Relaxed structures from a DFT study of Fe on Al's site at the antiphase boundary on (111) in Al3Sc (Pm-3m)

They can include metastable forms and reference structures, such as a clean host or a free molecule. Learned potentials proposed many of the starting structures, and made any amorphous part.

A guest at one site (Al89FeSc30, net moment 2.3 μB), relaxed in r2SCAN:
120
Lattice="8.6692 -5.0052 0 0 10.0104 0 -1.3245 -0.7647 23.8138" pbc="T T T"
Sc 5.728 -3.368 1.202
Al 1.394 -0.865 1.206
Al 4.282 -0.865 1.207
Al 7.173 -0.866 1.204
Al -0.052 1.639 1.205
Sc 2.837 1.639 1.203
Al 5.727 1.638 1.205
Al 1.392 4.141 1.205
Al 4.283 4.141 1.205
Al 7.173 4.141 1.205
Sc -0.052 6.644 1.202
Al 2.837 6.645 1.207
Al 7.171 -4.2 3.577
Sc 2.841 -1.695 3.567
Al 5.73 -1.702 3.575
Al 1.398 0.807 3.578
Al 4.281 0.807 3.578
Al 7.178 0.806 3.573
Sc -0.05 3.308 3.559
Al 2.839 3.306 3.578
Sc 5.729 3.305 3.563
Al 1.391 5.814 3.576
Al 4.288 5.813 3.576
Al -0.051 8.308 3.578
Al 4.289 -2.522 5.942
Al 7.185 -2.528 5.937
Sc 5.734 -0.03 5.945
Al 1.399 2.478 5.937
Al 4.299 2.479 5.95
Al 7.172 2.472 5.941
Al -0.046 4.978 5.935
Sc 2.844 4.985 5.949
Al 5.732 4.978 5.934
Al 1.403 7.485 5.943
Sc -0.047 -0.031 5.952
Al 2.848 -0.031 5.952
Sc 5.74 -3.365 8.313
Al 1.393 -0.856 8.319
Al 7.176 -0.865 8.295
Al -0.043 1.631 8.316
Sc 2.844 1.653 8.318
Al 7.188 4.144 8.305
Al 1.419 4.161 8.317
Al 4.279 4.156 8.305
Sc -0.051 6.644 8.317
Al 2.845 6.656 8.311
Al 4.332 -0.804 8.389
Al 5.702 1.612 8.354
Sc 2.856 -1.686 10.605
Sc -0.043 3.325 10.577
Sc 5.743 3.327 10.587
Al 5.725 -1.639 10.745
Al 1.502 0.835 10.743
Fe 4.303 0.828 10.745
Al 7.072 0.797 10.677
Al 4.297 5.824 10.73
Al 7.197 -4.177 10.771
Al 2.882 3.269 10.771
Al 1.398 5.821 10.774
Al -0.037 8.32 10.777
Al 2.946 0.03 13.02
Al 5.727 0.023 12.98
Al 4.364 -2.491 13.08
Al 0.05 0.029 13.106
Al 1.458 2.549 13.083
Al 7.248 2.528 13.071
Al -0.003 5.037 13.066
Al 2.906 5.028 13.102
Al 5.809 5.029 13.079
Sc 7.252 -2.479 13.272
Sc 4.353 2.534 13.251
Sc 1.471 7.529 13.281
Al 5.818 -3.31 15.548
Al 1.504 -0.787 15.541
Sc 4.389 -0.8 15.528
Al 7.272 -0.788 15.538
Al 0.06 1.704 15.544
Al 2.926 1.694 15.534
Al 5.838 1.699 15.521
Sc 1.488 4.212 15.536
Al 4.387 4.213 15.538
Sc 7.282 4.208 15.536
Al 0.035 6.702 15.55
Al 2.949 6.706 15.543
Al 7.281 -4.133 17.919
Al 2.938 -1.637 17.909
Al 5.834 -1.633 17.918
Sc 1.503 0.871 17.905
Al 4.389 0.872 17.911
Sc 7.276 0.871 17.901
Al 0.044 3.368 17.91
Al 2.945 3.373 17.916
Al 5.825 3.367 17.908
Al 1.498 5.878 17.919
Sc 4.39 5.875 17.905
Al 0.057 8.377 17.918
Al 4.397 -2.461 20.278
Sc 7.286 -2.465 20.296
Al 0.059 0.037 20.281
Al 2.957 0.036 20.277
Al 5.837 0.036 20.28
Al 1.506 2.546 20.277
Sc 4.396 2.54 20.292
Al 7.286 2.544 20.277
Al 0.064 5.042 20.276
Al 2.948 5.041 20.281
Al 5.845 5.04 20.277
Sc 1.506 7.546 20.296
Al 7.289 -0.797 22.65
Al 2.955 1.707 22.649
Al 5.844 -3.298 22.65
Al 1.51 -0.796 22.651
Sc 4.399 -0.796 22.653
Al 0.063 1.708 22.651
Al 5.842 1.707 22.65
Sc 1.509 4.21 22.652
Al 4.399 4.209 22.65
Sc 7.289 4.21 22.652
Al 0.064 6.712 22.65
Al 2.953 6.712 22.651

A guest at one site (Al89FeSc30, net moment 2.6 μB), relaxed in r2SCAN:
120
Lattice="8.6692 -5.0052 0 0 10.0104 0 -1.3245 -0.7647 23.8138" pbc="T T T"
Sc 5.719 -3.372 1.208
Al 1.386 -0.869 1.212
Al 4.274 -0.869 1.212
Al 7.166 -0.87 1.211
Al -0.06 1.635 1.212
Sc 2.83 1.634 1.208
Al 5.72 1.634 1.209
Al 1.385 4.136 1.212
Al 4.275 4.136 1.209
Al 7.166 4.137 1.212
Sc -0.061 6.639 1.208
Al 2.829 6.641 1.211
Al 7.16 -4.205 3.585
Sc 2.828 -1.702 3.571
Al 5.72 -1.711 3.586
Al 1.386 0.8 3.582
Al 4.269 0.799 3.586
Al 7.165 0.799 3.58
Sc -0.06 3.3 3.571
Al 2.827 3.297 3.586
Sc 5.717 3.301 3.568
Al 1.378 5.809 3.586
Al 4.275 5.806 3.58
Al -0.062 8.303 3.585
Al 4.279 -2.539 5.942
Al 7.167 2.47 5.944
Al -0.059 4.975 5.942
Al 5.722 4.972 5.944
Al 7.178 -2.535 5.956
Sc -0.056 -0.032 5.964
Al 2.829 -0.036 5.956
Sc 5.721 -0.036 5.955
Al 1.383 2.468 5.956
Al 4.279 2.47 5.959
Sc 2.829 4.972 5.955
Al 1.394 7.484 5.956
Sc 5.725 -3.374 8.325
Al 4.291 -0.863 8.315
Al 7.16 -0.87 8.314
Sc 2.821 1.629 8.341
Al 5.715 1.624 8.321
Al 1.398 4.147 8.315
Al 4.263 4.137 8.321
Al 7.176 4.143 8.307
Sc -0.059 6.645 8.325
Al 2.827 6.636 8.314
Al 1.362 -0.832 8.382
Al -0.04 1.595 8.382
Sc 2.864 -1.706 10.596
Sc -0.045 3.333 10.596
Sc 5.751 3.32 10.584
Al 7.179 0.829 10.731
Al 4.308 5.803 10.731
Al 7.266 -4.195 10.767
Al 5.749 -1.694 10.776
Al 4.25 0.815 10.765
Al 2.831 3.273 10.765
Al 1.407 5.826 10.776
Al 0 8.39 10.767
Fe 1.431 0.826 10.96
Al 4.377 -2.492 13.079
Al 0.063 0.036 13.07
Al 2.928 0 13.066
Al 5.814 0.02 13.095
Al 1.464 2.536 13.066
Al 7.264 2.53 13.061
Al 0.03 5.036 13.079
Al 2.924 5.025 13.095
Al 5.823 5.026 13.061
Sc 7.269 -2.483 13.279
Sc 4.357 2.516 13.256
Sc 1.484 7.537 13.279
Al 5.825 -3.31 15.549
Al 1.515 -0.786 15.545
Sc 4.395 -0.798 15.53
Al 7.285 -0.789 15.547
Al 0.077 1.705 15.545
Al 2.936 1.695 15.549
Al 5.851 1.707 15.535
Sc 1.507 4.205 15.53
Al 4.403 4.214 15.535
Sc 7.301 4.215 15.514
Al 0.046 6.699 15.549
Al 2.959 6.703 15.547
Al 7.287 -4.136 17.915
Al 2.945 -1.638 17.914
Al 5.841 -1.633 17.918
Sc 1.508 0.871 17.913
Al 4.397 0.871 17.918
Sc 7.286 0.871 17.908
Al 0.054 3.369 17.914
Al 2.953 3.372 17.918
Al 5.835 3.369 17.904
Al 1.507 5.875 17.918
Sc 4.397 5.874 17.908
Al 0.061 8.379 17.915
Al 4.398 -2.462 20.28
Sc 7.288 -2.467 20.297
Al 0.059 0.034 20.285
Al 2.958 0.035 20.282
Al 5.841 0.036 20.284
Al 1.509 2.544 20.282
Sc 4.398 2.539 20.296
Al 7.287 2.544 20.28
Al 0.066 5.04 20.28
Al 2.951 5.04 20.284
Al 5.847 5.039 20.28
Sc 1.507 7.545 20.297
Al 5.841 -3.302 22.654
Al 1.506 -0.801 22.656
Sc 4.397 -0.8 22.656
Al 7.286 -0.8 22.655
Al 0.06 1.705 22.656
Al 2.951 1.704 22.655
Al 5.84 1.704 22.655
Sc 1.506 4.207 22.656
Al 4.396 4.206 22.655
Sc 7.285 4.206 22.657
Al 0.061 6.709 22.654
Al 2.95 6.71 22.655

A guest at one site (Al89FeSc30, net moment 2.2 μB), relaxed in r2SCAN:
120
Lattice="8.6692 -5.0052 0 0 10.0104 0 -1.3245 -0.7647 23.8138" pbc="T T T"
Sc 5.722 -3.374 1.21
Al 1.388 -0.87 1.209
Al 4.278 -0.869 1.212
Al 7.168 -0.871 1.209
Al -0.058 1.632 1.212
Sc 2.833 1.632 1.21
Al 5.722 1.634 1.212
Al 1.387 4.135 1.212
Al 4.278 4.135 1.212
Al 7.166 4.135 1.213
Sc -0.059 6.638 1.206
Al 2.832 6.639 1.21
Al 7.155 -4.208 3.589
Sc 2.833 -1.701 3.565
Al 5.721 -1.705 3.578
Al 1.388 0.799 3.577
Al 4.271 0.809 3.591
Al 7.169 0.8 3.578
Sc -0.058 3.297 3.567
Al 2.835 3.294 3.584
Sc 5.72 3.302 3.571
Al 1.379 5.808 3.574
Al 4.282 5.804 3.582
Al -0.059 8.302 3.579
Al 4.277 -2.538 5.94
Al 7.168 -2.539 5.939
Sc -0.058 -0.036 5.948
Al 2.836 -0.024 5.935
Sc 5.725 -0.032 5.949
Al 1.393 2.473 5.945
Al 7.177 2.463 5.929
Al -0.053 4.967 5.943
Sc 2.822 4.979 5.925
Al 1.398 7.478 5.947
Al 4.298 2.523 6.017
Al 5.686 4.939 6.008
Sc 5.734 -3.347 8.314
Al 1.365 -0.874 8.305
Al 4.293 -0.854 8.303
Al 7.165 -0.849 8.302
Al -0.06 1.629 8.307
Sc 2.821 1.617 8.322
Al 5.686 1.703 8.29
Fe 4.27 4.146 8.294
Al 7.1 4.139 8.282
Al 1.497 4.155 8.326
Sc -0.056 6.639 8.314
Al 2.863 6.56 8.314
Sc 2.843 -1.692 10.571
Sc -0.044 3.323 10.572
Sc 5.729 3.316 10.587
Al 4.256 5.771 10.614
Al 1.398 0.815 10.737
Al 7.159 0.808 10.708
Al 2.878 3.335 10.705
Al 7.18 -4.188 10.776
Al 5.733 -1.706 10.78
Al 4.293 0.817 10.775
Al 1.384 5.838 10.781
Al -0.046 8.324 10.77
Al 4.364 -2.483 13.069
Al 0.042 0.027 13.13
Al 2.925 0.015 13.083
Al 5.821 0.022 13.124
Al 1.485 2.535 13.063
Al 7.254 2.526 13.083
Al 0.029 5.029 13.078
Al 2.938 5.033 13.086
Al 5.806 5.03 13.069
Sc 7.265 -2.48 13.28
Sc 4.37 2.522 13.28
Sc 1.476 7.535 13.283
Al 0.067 1.7 15.55
Sc 1.508 4.204 15.537
Al 4.395 4.213 15.549
Sc 7.281 4.205 15.549
Al 2.957 6.706 15.549
Al 5.822 -3.311 15.553
Al 1.504 -0.793 15.553
Sc 4.393 -0.8 15.55
Al 7.286 -0.794 15.552
Al 2.934 1.692 15.557
Al 5.844 1.7 15.552
Al 0.042 6.697 15.554
Al 7.284 -4.135 17.928
Al 2.939 -1.641 17.923
Al 5.841 -1.635 17.928
Sc 1.504 0.868 17.915
Al 4.394 0.87 17.928
Sc 7.284 0.869 17.914
Al 0.052 3.366 17.92
Al 2.951 3.37 17.925
Al 5.829 3.365 17.922
Al 1.505 5.874 17.926
Sc 4.395 5.874 17.913
Al 0.061 8.375 17.929
Al 4.397 -2.464 20.286
Sc 7.288 -2.468 20.304
Al 0.059 0.033 20.291
Al 2.955 0.033 20.287
Al 5.839 0.033 20.289
Al 1.508 2.542 20.286
Sc 4.397 2.537 20.304
Al 7.287 2.541 20.287
Al 0.067 5.038 20.285
Al 2.949 5.038 20.289
Al 5.846 5.038 20.286
Sc 1.508 7.542 20.304
Al 5.842 -3.303 22.658
Al 1.506 -0.801 22.659
Sc 4.397 -0.8 22.659
Al 7.286 -0.802 22.657
Al 0.061 1.702 22.658
Al 2.952 1.702 22.658
Al 5.84 1.703 22.658
Sc 1.506 4.205 22.658
Al 4.396 4.203 22.659
Sc 7.286 4.205 22.658
Al 0.062 6.707 22.656
Al 2.951 6.709 22.658

A guest at one site (Al89FeSc30, net moment 2.3 μB), relaxed in r2SCAN:
120
Lattice="8.6692 -5.0052 0 0 10.0104 0 -1.3245 -0.7647 23.8138" pbc="T T T"
Al 8.568 -3.448 1.21
Sc 5.704 -3.344 1.199
Al 4.263 -0.85 1.201
Al 7.163 -0.865 1.2
Sc 2.827 1.638 1.199
Al 5.755 1.718 1.191
Al 1.39 4.126 1.201
Al 4.361 4.133 1.191
Fe 7.163 4.141 1.199
Sc -0.049 6.62 1.199
Al 2.827 6.644 1.2
Al 1.293 9.152 1.21
Al 7.173 -4.249 3.492
Sc 2.828 -1.695 3.548
Sc -0.059 3.305 3.548
Al -0.098 8.345 3.492
Al 5.723 -1.711 3.571
Al 1.397 0.813 3.571
Al 4.273 0.807 3.561
Al 7.168 0.81 3.56
Al 2.831 3.306 3.561
Sc 5.709 3.302 3.568
Al 1.374 5.82 3.571
Al 4.281 5.811 3.56
Al 4.273 -2.526 5.924
Al 7.175 -2.533 5.916
Sc -0.058 -0.028 5.931
Al 2.832 -0.029 5.921
Sc 5.725 -0.03 5.935
Al 1.386 2.476 5.921
Al 4.283 2.479 5.931
Al 7.172 2.477 5.915
Al -0.056 4.972 5.924
Sc 2.832 4.981 5.935
Al 5.726 4.981 5.915
Al 1.389 7.489 5.916
Sc 5.725 -3.364 8.299
Al 1.382 -0.858 8.294
Al 4.293 -0.853 8.293
Al 7.164 -0.861 8.293
Al -0.057 1.634 8.294
Sc 2.835 1.643 8.304
Al 5.722 1.633 8.295
Al 4.27 4.147 8.295
Al 1.403 4.153 8.293
Al 7.182 4.153 8.291
Sc -0.055 6.649 8.299
Al 2.831 6.643 8.293
Sc 2.849 -1.685 10.572
Sc -0.04 3.319 10.572
Sc 5.739 3.32 10.57
Al 1.395 0.812 10.712
Al 7.175 0.811 10.715
Al 4.285 5.817 10.715
Al 7.186 -4.183 10.772
Al 5.744 -1.687 10.772
Al 4.296 0.822 10.774
Al 2.855 3.319 10.774
Al 1.406 5.827 10.772
Al -0.035 8.324 10.772
Al 4.368 -2.475 13.077
Al 0.045 0.032 13.13
Al 2.924 0.024 13.076
Al 5.825 0.033 13.134
Al 1.478 2.53 13.076
Al 7.257 2.53 13.076
Al 0.035 5.029 13.077
Al 2.936 5.037 13.134
Al 5.814 5.029 13.076
Sc 7.261 -2.475 13.28
Sc 4.372 2.53 13.282
Sc 1.482 7.534 13.28
Sc 4.387 -0.798 15.547
Sc 1.497 4.207 15.547
Sc 7.276 4.207 15.547
Al 5.819 -3.309 15.558
Al 1.5 -0.791 15.554
Al 7.279 -0.79 15.555
Al 0.06 1.703 15.554
Al 2.929 1.697 15.558
Al 5.839 1.703 15.556
Al 4.389 4.214 15.556
Al 0.039 6.702 15.558
Al 2.95 6.708 15.555
Al 7.277 -4.132 17.929
Al 2.934 -1.638 17.923
Al 5.832 -1.631 17.931
Sc 1.499 0.871 17.912
Al 4.387 0.873 17.931
Sc 7.277 0.871 17.918
Al 0.044 3.368 17.923
Al 2.944 3.372 17.931
Al 5.823 3.368 17.925
Al 1.499 5.875 17.931
Sc 4.388 5.876 17.918
Al 0.055 8.377 17.929
Al 4.389 -2.457 20.285
Sc 7.277 -2.463 20.303
Al 0.055 0.038 20.284
Al 2.948 0.036 20.286
Al 5.833 0.044 20.3
Al 1.5 2.544 20.286
Sc 4.39 2.54 20.308
Al 7.276 2.539 20.292
Al 0.061 5.038 20.285
Al 2.95 5.038 20.3
Al 5.832 5.04 20.292
Sc 1.5 7.542 20.303
Al 7.275 -0.789 22.65
Al 2.934 1.7 22.646
Sc 7.29 4.214 22.634
Al 2.95 6.704 22.65
Al 5.833 -3.303 22.657
Al 1.498 -0.801 22.66
Sc 4.387 -0.795 22.657
Al 0.051 1.706 22.66
Al 5.821 1.757 22.728
Sc 1.501 4.205 22.657
Al 4.427 4.171 22.728
Al 0.051 6.712 22.657

A guest at one site (Al89FeSc30, net moment 2.3 μB), relaxed in r2SCAN:
120
Lattice="8.6692 -5.0052 0 0 10.0104 0 -1.3245 -0.7647 23.8138" pbc="T T T"
Sc 5.73 -3.332 1.195
Al 1.374 -0.868 1.197
Al 4.271 -0.853 1.197
Al 7.171 -0.839 1.197
Sc 2.813 1.626 1.195
Al -0.063 1.651 1.197
Al 5.678 1.732 1.188
Al 7.071 4.145 1.188
Al 1.471 4.159 1.207
Fe 4.272 4.152 1.196
Al 2.865 6.574 1.206
Sc -0.063 6.655 1.195
Sc 2.821 -1.69 3.544
Sc -0.066 3.323 3.544
Al 2.86 3.351 3.489
Al 4.26 5.774 3.486
Al 7.151 -4.188 3.559
Al 5.709 -1.699 3.567
Al 1.388 0.826 3.564
Al 4.264 0.821 3.559
Al 7.158 0.819 3.554
Sc 5.723 3.313 3.567
Al 1.365 5.829 3.57
Al -0.069 8.323 3.556
Al 4.269 -2.526 5.907
Al 7.172 -2.51 5.924
Sc -0.066 -0.012 5.931
Al 2.824 -0.022 5.92
Sc 5.71 -0.018 5.931
Al 1.386 2.491 5.907
Al 4.272 2.493 5.916
Al 7.161 2.485 5.923
Al -0.065 4.988 5.918
Sc 2.825 4.99 5.927
Al 5.71 4.993 5.912
Al 1.39 7.498 5.923
Sc 5.716 -3.352 8.295
Al 1.375 -0.847 8.292
Al 4.283 -0.843 8.286
Al 7.153 -0.848 8.292
Al -0.065 1.649 8.289
Al 5.714 1.645 8.291
Sc 2.827 1.655 8.294
Al 1.395 4.165 8.286
Al 4.263 4.158 8.29
Al 7.176 4.165 8.288
Sc -0.064 6.659 8.301
Al 2.823 6.651 8.291
Sc 2.845 -1.675 10.568
Sc -0.045 3.331 10.567
Sc 5.735 3.331 10.566
Al 1.391 0.823 10.711
Al 7.169 0.822 10.713
Al 4.28 5.828 10.71
Al 7.181 -4.172 10.768
Al 5.74 -1.676 10.768
Al 4.291 0.833 10.768
Al 2.85 3.33 10.768
Al 1.402 5.838 10.768
Al -0.04 8.336 10.771
Al 4.366 -2.464 13.073
Al 0.045 0.043 13.13
Al 2.924 0.033 13.073
Al 5.825 0.043 13.129
Al 1.476 2.541 13.072
Al 7.256 2.542 13.074
Al 0.034 5.038 13.073
Al 2.936 5.049 13.128
Al 5.814 5.039 13.074
Sc 7.261 -2.465 13.276
Sc 4.371 2.54 13.276
Sc 1.48 7.546 13.276
Sc 4.39 -0.787 15.544
Al 7.282 -0.78 15.55
Sc 1.5 4.218 15.543
Sc 7.28 4.218 15.544
Al 5.821 -3.298 15.555
Al 1.503 -0.779 15.551
Al 0.063 1.713 15.551
Al 2.932 1.708 15.555
Al 5.842 1.714 15.551
Al 4.392 4.226 15.551
Al 0.042 6.712 15.553
Al 2.953 6.719 15.55
Al 7.282 -4.124 17.927
Al 2.94 -1.624 17.922
Al 5.839 -1.622 17.924
Sc 1.505 0.882 17.913
Al 4.393 0.884 17.927
Sc 7.283 0.882 17.908
Al 0.048 3.378 17.92
Al 2.95 3.383 17.926
Al 5.828 3.379 17.922
Al 1.503 5.889 17.925
Sc 4.393 5.886 17.913
Al 0.06 8.39 17.925
Sc 7.286 -2.457 20.3
Al 4.397 -2.446 20.28
Al 0.054 0.044 20.283
Al 5.837 0.046 20.286
Al 2.953 0.055 20.293
Al 1.509 2.55 20.288
Sc 4.395 2.552 20.304
Al 7.285 2.555 20.283
Al 5.836 5.05 20.292
Al 0.061 5.054 20.277
Al 2.953 5.051 20.291
Sc 1.509 7.558 20.3
Al 5.833 -3.296 22.645
Al 1.508 -0.777 22.646
Al 5.848 1.712 22.643
Sc 1.493 4.226 22.629
Sc 4.396 -0.783 22.654
Al 7.285 -0.789 22.656
Al 0.062 1.718 22.654
Al 2.961 1.768 22.725
Al 4.356 4.184 22.724
Sc 7.282 4.216 22.653
Al 0.063 6.722 22.655
Al 2.948 6.719 22.654
